Relaxed surfaces of Mn5Ga2N (Cmmm)

Miller indices refer to the conventional cell with roughly a = 4.0 Å, b = 26.2 Å, c = 3.9 Å. A slab's termination, or an adsorbate's site, needn't be the most stable one. Unless it was free, the lattice is the bulk crystal's, which may come from another functional.

A (010) slab (4 Ga, 10 Mn and 2 N atoms, net moment 9.4 μB), relaxed in r2SCAN:
16
Lattice="3.9458 0 0 0 4.002 0 0 0 25.3045" pbc="T T F"
N 1.973 0 7.111
Mn 0 0 7.275
Mn 1.973 2.001 7.281
Mn 1.973 0 9.082
Mn 0 2.001 9.12
Ga 0 0 10.836
Ga 1.973 2.001 10.838
Mn 1.973 0 12.652
Mn 0 2.001 12.652
Ga 0 0 14.469
Ga 1.973 2.001 14.466
Mn 1.973 0 16.223
Mn 0 2.001 16.184
Mn 0 0 18.03
Mn 1.973 2.001 18.023
N 1.973 0 18.194
